Relaxed structures from a DFT study of SnCl4 adsorbed on bare NiAl(110)

They can include metastable forms and reference structures, such as a clean host or a free molecule. Learned potentials proposed many of the starting structures, and made any amorphous part.

A slab (Al32Cl4Ni32Sn), relaxed in r2SCAN+rVV10 with the first 32 atoms held:
69
Lattice="11.4299 0 0 -5.7149 8.0822 0 0 0 27" pbc="T T F"
Al 1.429 0 5
Al 4.286 0 5
Al 7.144 0 5
Al 10.001 0 5
Ni 0 2.021 5
Ni 2.857 2.021 5
Ni 5.715 2.021 5
Ni 8.572 2.021 5
Al -1.429 4.041 5
Al 1.429 4.041 5
Al 4.286 4.041 5
Al 7.144 4.041 5
Ni -2.857 6.062 5
Ni 0 6.062 5
Ni 2.857 6.062 5
Ni 5.715 6.062 5
Ni 0 0 7.021
Ni 2.857 0 7.021
Ni 5.715 0 7.021
Ni 8.572 0 7.021
Al -1.429 2.021 7.021
Al 1.429 2.021 7.021
Al 4.286 2.021 7.021
Al 7.144 2.021 7.021
Ni -2.857 4.041 7.021
Ni 0 4.041 7.021
Ni 2.857 4.041 7.021
Ni 5.715 4.041 7.021
Al -4.286 6.062 7.021
Al -1.429 6.062 7.021
Al 1.429 6.062 7.021
Al 4.286 6.062 7.021
Al 1.432 0.006 9.025
Al 4.292 0.013 8.985
Al 7.137 0.003 9.044
Al 10.015 0.022 9.043
Ni 2.849 2.022 8.993
Ni 8.534 2.013 9.031
Al -1.436 4.046 8.992
Al 1.428 4.061 9.015
Al 4.287 4.053 9.021
Al 7.144 4.062 9.015
Ni -2.837 6.072 8.971
Ni 0.025 2.033 9.061
Ni 5.731 2.031 9.062
Ni 0.011 6.069 9.058
Ni 2.855 6.085 9.089
Ni 5.683 6.097 9.104
Ni 2.928 0.015 10.876
Ni 5.652 0.021 10.891
Ni -2.84 4.051 10.895
Ni -0.031 4.061 10.882
Ni 2.834 4.077 10.887
Ni 5.735 4.055 10.893
Ni 0.056 0.013 10.96
Ni 8.573 0.034 10.965
Al 4.243 2.057 11.098
Al 9.967 2.064 11.058
Al -4.214 6.056 11.065
Al -1.464 6.066 11.127
Al 1.466 2.103 11.185
Al 7.139 2.045 11.312
Al 1.4 6.086 11.301
Al 4.285 6.08 11.253
Cl 0.582 1.004 13.042
Cl 6.697 2.072 13.543
Cl 4.67 5.727 13.454
Sn 2.962 8.07 13.544
Cl 1.093 6.149 13.605

A slab (Al32Cl4Ni32Sn), relaxed in rev-vdW-DF2 with the first 32 atoms held:
69
Lattice="11.5225 0 0 -5.7612 8.1476 0 0 0 27.2187" pbc="T T F"
Al 1.441 0 5.04
Al 4.321 0 5.04
Al 7.202 0 5.04
Al 10.082 0 5.04
Ni 0 2.037 5.04
Ni 2.88 2.037 5.04
Ni 5.761 2.037 5.04
Ni 8.641 2.037 5.04
Al -1.441 4.074 5.04
Al 1.441 4.074 5.04
Al 4.321 4.074 5.04
Al 7.202 4.074 5.04
Ni -2.88 6.111 5.04
Ni 0 6.111 5.04
Ni 2.88 6.111 5.04
Ni 5.761 6.111 5.04
Ni 0 0 7.078
Ni 2.88 0 7.078
Ni 5.761 0 7.078
Ni 8.641 0 7.078
Al -1.441 2.037 7.078
Al 1.441 2.037 7.078
Al 4.321 2.037 7.078
Al 7.202 2.037 7.078
Ni -2.88 4.074 7.078
Ni 0 4.074 7.078
Ni 2.88 4.074 7.078
Ni 5.761 4.074 7.078
Al -4.321 6.111 7.078
Al -1.441 6.111 7.078
Al 1.441 6.111 7.078
Al 4.321 6.111 7.078
Ni 2.878 2.031 9.033
Ni -2.878 6.116 9.033
Al 4.308 0.002 9.076
Al 7.2 0.002 9.114
Ni -0.022 2.031 9.129
Ni 5.783 2.032 9.135
Al -1.441 4.077 9.083
Al 1.441 4.07 9.083
Al 4.317 4.07 9.084
Al 7.205 4.077 9.084
Ni 0.022 6.115 9.129
Ni 5.739 6.115 9.135
Al -4.308 8.145 9.076
Al 4.322 8.145 9.114
Ni 8.646 2.027 9.156
Ni 2.877 6.12 9.156
Ni 0.071 0.002 10.97
Ni 2.88 -0.001 11.006
Ni 0 4.073 10.961
Ni 2.878 4.081 10.97
Ni 5.761 4.073 10.958
Ni 8.644 4.065 10.97
Ni -0.071 8.145 10.97
Ni 8.641 -0.001 11.056
Al 1.487 2.043 11.208
Al 4.27 2.042 11.202
Al -4.27 6.104 11.201
Al -1.488 6.104 11.208
Al -1.427 2.034 11.381
Al 7.191 2.035 11.372
Al 1.426 6.112 11.381
Al 4.331 6.112 11.372
Cl -0.984 2.188 13.614
Cl 6.699 2.165 13.597
Cl 0.98 5.959 13.613
Cl 4.816 5.981 13.598
Sn 8.639 -0.001 13.699

A slab (Al32Cl4Ni32Sn), relaxed in vdW-DF2 with the first 32 atoms held:
69
Lattice="11.7522 0 0 -5.8761 8.3101 0 0 0 27.7614" pbc="T T F"
Al 1.469 0 5.141
Al 4.407 0 5.141
Al 7.346 0 5.141
Al 10.283 0 5.141
Ni 0 2.078 5.141
Ni 2.938 2.078 5.141
Ni 5.876 2.078 5.141
Ni 8.814 2.078 5.141
Al -1.469 4.155 5.141
Al 1.469 4.155 5.141
Al 4.407 4.155 5.141
Al 7.346 4.155 5.141
Ni -2.938 6.233 5.141
Ni 0 6.233 5.141
Ni 2.938 6.233 5.141
Ni 5.876 6.233 5.141
Ni 0 0 7.219
Ni 2.938 0 7.219
Ni 5.876 0 7.219
Ni 8.814 0 7.219
Al -1.469 2.078 7.219
Al 1.469 2.078 7.219
Al 4.407 2.078 7.219
Al 7.346 2.078 7.219
Ni -2.938 4.155 7.219
Ni 0 4.155 7.219
Ni 2.938 4.155 7.219
Ni 5.876 4.155 7.219
Al -4.407 6.233 7.219
Al -1.469 6.233 7.219
Al 1.469 6.233 7.219
Al 4.407 6.233 7.219
Ni 2.935 2.071 9.199
Ni -2.935 6.24 9.199
Al 4.395 0.003 9.261
Al 7.358 0.002 9.32
Ni -0.031 2.069 9.297
Ni 5.908 2.069 9.305
Ni 8.818 2.066 9.332
Al 1.471 4.149 9.265
Al 4.4 4.149 9.265
Al -1.472 4.161 9.265
Al 7.352 4.161 9.266
Ni 0.029 6.241 9.296
Ni 2.933 6.243 9.331
Ni 5.845 6.241 9.304
Al -4.396 8.308 9.261
Al 4.393 8.308 9.32
Ni 0.069 0.003 11.195
Ni 2.938 0 11.234
Ni 8.818 4.137 11.198
Ni -0.001 4.155 11.175
Ni 2.934 4.173 11.198
Ni 5.876 4.155 11.169
Ni -0.069 8.307 11.195
Ni 2.937 8.309 11.347
Al 1.521 2.087 11.423
Al 4.35 2.086 11.416
Al -4.351 6.224 11.416
Al -1.522 6.223 11.423
Al -1.443 2.084 11.678
Al 7.322 2.085 11.668
Al 1.443 6.224 11.68
Al 4.429 6.224 11.67
Cl -1.015 2.244 13.947
Cl 6.871 2.236 13.933
Cl 1.014 6.066 13.949
Cl 4.883 6.081 13.935
Sn 8.813 0.001 14.127

A slab (Al32Cl4Ni32Sn), relaxed in rev-vdW-DF2 with the first 32 atoms held:
69
Lattice="11.5225 0 0 -5.7612 8.1476 0 0 0 27.2187" pbc="T T F"
Al 1.441 0 5.04
Al 4.321 0 5.04
Al 7.202 0 5.04
Al 10.082 0 5.04
Ni 0 2.037 5.04
Ni 2.88 2.037 5.04
Ni 5.761 2.037 5.04
Ni 8.641 2.037 5.04
Al -1.441 4.074 5.04
Al 1.441 4.074 5.04
Al 4.321 4.074 5.04
Al 7.202 4.074 5.04
Ni -2.88 6.111 5.04
Ni 0 6.111 5.04
Ni 2.88 6.111 5.04
Ni 5.761 6.111 5.04
Ni 0 0 7.078
Ni 2.88 0 7.078
Ni 5.761 0 7.078
Ni 8.641 0 7.078
Al -1.441 2.037 7.078
Al 1.441 2.037 7.078
Al 4.321 2.037 7.078
Al 7.202 2.037 7.078
Ni -2.88 4.074 7.078
Ni 0 4.074 7.078
Ni 2.88 4.074 7.078
Ni 5.761 4.074 7.078
Al -4.321 6.111 7.078
Al -1.441 6.111 7.078
Al 1.441 6.111 7.078
Al 4.321 6.111 7.078
Ni -0.011 2.038 9.039
Al 1.418 0.008 9.078
Al 7.207 -0.001 9.103
Al 10.095 0.002 9.065
Ni 2.9 2.044 9.149
Ni 8.628 2.039 9.125
Al -1.437 4.075 9.07
Al 1.443 4.069 9.073
Al 4.324 4.073 9.101
Al 7.191 4.066 9.119
Ni -2.918 6.113 9.128
Ni 0.014 6.112 9.143
Ni 2.899 6.114 9.06
Ni 5.773 6.093 9.129
Al -1.434 8.142 9.105
Ni 5.764 2.031 9.207
Ni 5.792 0.05 11.004
Ni 8.711 0.015 10.969
Ni 11.501 0.002 10.993
Ni -2.832 4.085 10.977
Ni 0.005 4.071 10.964
Ni 2.839 4.086 10.991
Ni -2.951 8.14 10.951
Ni 5.744 4.105 11.074
Al 1.384 2.045 11.205
Al -1.398 2.053 11.223
Al -1.437 6.094 11.205
Al 1.484 6.097 11.232
Al 4.302 6.126 11.216
Al 4.294 2.05 11.334
Al 7.236 2.073 11.395
Al -4.33 6.123 11.441
Cl -0.018 6.948 13.037
Cl 3.823 1.788 13.556
Cl 7.498 2.033 13.708
Sn 5.642 4.044 13.674
Cl -3.948 6.196 13.697

A slab (Al32Cl4Ni32Sn), relaxed in vdW-DF2 with the first 32 atoms held:
69
Lattice="11.7522 0 0 -5.8761 8.3101 0 0 0 27.7614" pbc="T T F"
Al 1.469 0 5.141
Al 4.407 0 5.141
Al 7.346 0 5.141
Al 10.283 0 5.141
Ni 0 2.078 5.141
Ni 2.938 2.078 5.141
Ni 5.876 2.078 5.141
Ni 8.814 2.078 5.141
Al -1.469 4.155 5.141
Al 1.469 4.155 5.141
Al 4.407 4.155 5.141
Al 7.346 4.155 5.141
Ni -2.938 6.233 5.141
Ni 0 6.233 5.141
Ni 2.938 6.233 5.141
Ni 5.876 6.233 5.141
Ni 0 0 7.219
Ni 2.938 0 7.219
Ni 5.876 0 7.219
Ni 8.814 0 7.219
Al -1.469 2.078 7.219
Al 1.469 2.078 7.219
Al 4.407 2.078 7.219
Al 7.346 2.078 7.219
Ni -2.938 4.155 7.219
Ni 0 4.155 7.219
Ni 2.938 4.155 7.219
Ni 5.876 4.155 7.219
Al -4.407 6.233 7.219
Al -1.469 6.233 7.219
Al 1.469 6.233 7.219
Al 4.407 6.233 7.219
Ni -0.018 2.08 9.204
Ni 0.012 6.234 9.235
Al 1.459 0.012 9.264
Al 7.352 0.007 9.281
Al 10.285 0.002 9.259
Ni 2.978 2.079 9.305
Ni 5.874 2.092 9.338
Ni 8.792 2.097 9.289
Al -1.462 4.164 9.262
Al 1.456 4.151 9.276
Al 4.418 4.168 9.279
Al 7.33 4.156 9.337
Ni -2.95 6.229 9.277
Ni 2.909 6.231 9.302
Ni 5.906 6.222 9.27
Al -1.46 8.305 9.284
Ni -0.006 0.01 11.211
Ni 5.924 0.002 11.208
Ni 8.838 0.023 11.202
Ni -2.883 4.175 11.21
Ni -0.007 4.182 11.223
Ni 2.913 4.162 11.18
Ni -2.981 8.293 11.176
Ni 5.821 4.177 11.344
Al -1.424 2.09 11.442
Al 1.413 2.093 11.414
Al -1.427 6.257 11.425
Al 4.425 6.266 11.371
Al 4.378 2.046 11.614
Al 7.372 2.091 11.696
Al -4.396 6.249 11.729
Al 1.461 6.248 11.799
Cl 3.931 1.767 13.881
Cl 7.607 2.189 14.04
Cl 2.003 6.127 13.96
Cl -4.175 6.361 14.022
Sn 5.596 4.16 14.085
